Relaxed structures: La0.5Bi0.5ScO3/NaTa0.5Sb0.5O3 on GdScO3(001)

Each layer is strained to the substrate's lattice, and an alloy is one ordered cell. In a superlattice, the layers' middles were held while the interfaces relaxed.

Bulk NaTa0.5Sb0.5O3, strained in its (001) plane, started from a⁻a⁻c⁺ tilts (NaTa0.5Sb0.5O3), relaxed in r2SCAN:
{"group": "P2_1/c", "cell": {"a": 5.601, "b": 5.601, "c": 9.5, "beta": 126.11}, "sites": [["Na", "4e", 0.2574, 0.0127, 0.7501], ["O", "4e", 0.1774, 0.0064, 0.2507], ["O", "4e", 0.2718, 0.7353, 0.0372], ["O", "4e", 0.302, 0.2348, 0.0369], ["Sb", "2d", 0.5, 0, 0.5], ["Ta", "2a", 0, 0, 0]]}

Bulk NaTa0.5Sb0.5O3, strained in its (001) plane, started from a⁻a⁻c⁻ tilts (NaTa0.5Sb0.5O3), relaxed in r2SCAN:
{"group": "C2/m", "cell": {"a": 9.498, "b": 5.601, "c": 5.601, "beta": 126.13}, "sites": [["Na", "4i", 0.2499, 0.5, 0.7585], ["O", "4i", 0.2493, 0.5, 0.3244], ["O", "8j", 0.0381, 0.2498, 0.788], ["Sb", "2b", 0, 0.5, 0], ["Ta", "2c", 0, 0, 0.5]]}

A superlattice of the two layers (6 Bi, 5 La, 13 Na, 72 O, 7 Sb, 11 Sc and 6 Ta atoms), relaxed in r2SCAN:
120
Lattice="5.601 0 0 0 5.601 0 -0.0084 0 47.6158" pbc="T T T"
Sb 2.776 2.858 0.008
O 3.959 1.325 0.492
O 4.361 4.002 0.506
Bi 5.57 2.521 1.979
O 2.3 2.906 2.025
O 0.452 0.243 2.077
La 2.845 5.43 2.131
O 4.46 3.958 3.643
O 3.889 1.118 3.799
Sc 2.842 2.831 4.145
Sc 5.587 5.594 4.143
O 1.748 4.552 4.42
O 1.126 1.711 4.629
La 2.751 0.218 6.185
O 3.405 2.692 6.19
Bi 0.066 2.968 6.173
O 5.1 5.451 6.193
O 1.105 1.699 7.732
O 1.738 4.526 7.903
Sc 0 0 8.244
Sc 2.8 2.8 8.244
O 3.863 1.075 8.585
O 4.496 3.902 8.755
O 0.507 0.175 10.305
Bi 5.544 2.617 10.305
O 2.197 2.915 10.305
La 2.851 5.387 10.305
O 4.496 3.902 11.854
O 3.863 1.075 12.025
Sc 0 0 12.366
Sc 2.8 2.8 12.366
O 1.738 4.526 12.706
O 1.105 1.699 12.877
La 2.75 0.214 14.427
O 3.404 2.686 14.427
Bi 0.057 2.984 14.427
O 5.094 5.426 14.427
O 1.091 1.708 15.992
O 1.721 4.527 16.138
Sc 2.814 2.812 16.488
Sc 5.582 5.591 16.472
O 3.841 1.067 16.807
O 4.46 3.934 17.018
O 0.493 0.202 18.543
La 2.851 5.386 18.505
Bi 0.006 2.559 18.612
O 2.223 2.955 18.555
O 3.873 1.113 20.144
O 4.518 3.878 20.302
Sc 5.574 0.066 20.6
Sc 2.798 2.761 20.638
O 0.989 1.793 20.822
O 1.562 4.425 21.078
Bi 0.141 3.187 22.341
Na 2.757 0.145 22.614
O 3.198 2.647 22.687
O 5.14 5.508 22.702
O 1.468 4.266 24.227
O 1.301 1.478 24.307
Ta 5.549 0.059 24.597
Sb 2.81 2.813 24.584
O 4.112 1.318 24.945
O 4.281 4.116 24.911
O 2.371 2.85 26.496
Na 5.564 2.791 26.535
O 0.432 5.592 26.521
Na 2.831 5.527 26.552
O 4.134 1.337 28.131
O 4.262 4.134 28.15
Ta 2.799 2.799 28.427
Sb 0.001 5.599 28.427
O 1.335 1.465 28.706
O 1.468 4.261 28.727
O 5.187 5.574 30.339
Na 2.757 0.063 30.353
O 3.21 2.76 30.35
Na 0.04 2.859 30.35
O 1.311 1.483 31.98
O 1.481 4.286 31.982
Ta -0.003 0 32.265
Sb 2.797 2.8 32.265
O 4.113 1.315 32.548
O 4.284 4.118 32.55
O 0.407 0.036 34.189
Na 5.556 2.729 34.184
O 2.386 2.836 34.179
Na 2.838 5.53 34.183
O 4.11 1.318 35.817
O 4.281 4.115 35.819
Sb -0.005 0 36.103
Ta 2.796 2.8 36.103
O 1.311 1.486 36.386
O 1.482 4.283 36.388
Na 2.754 0.071 38.022
O 3.206 2.765 38.027
Na 0.036 2.872 38.021
O 5.185 5.565 38.016
O 1.308 1.471 39.652
O 1.475 4.275 39.656
Sb 2.792 2.79 39.939
Ta 5.593 5.591 39.942
O 4.109 1.307 40.222
O 4.276 4.11 40.224
O 2.37 2.817 41.848
O 0.399 0.022 41.865
Na 5.55 2.702 41.852
Na 2.829 5.51 41.854
O 4.085 1.282 43.482
O 4.289 4.059 43.473
Ta 2.792 2.777 43.765
Sb 5.588 5.574 43.781
O 1.502 4.264 44.049
O 1.302 1.471 44.056
Na 2.804 0.078 45.586
Na -0.007 2.88 45.588
O 3.21 2.716 45.724
O 5.16 5.493 45.65
O 1.096 1.844 47.466
O 1.792 4.553 47.464
Sc 0.048 0.005 47.564
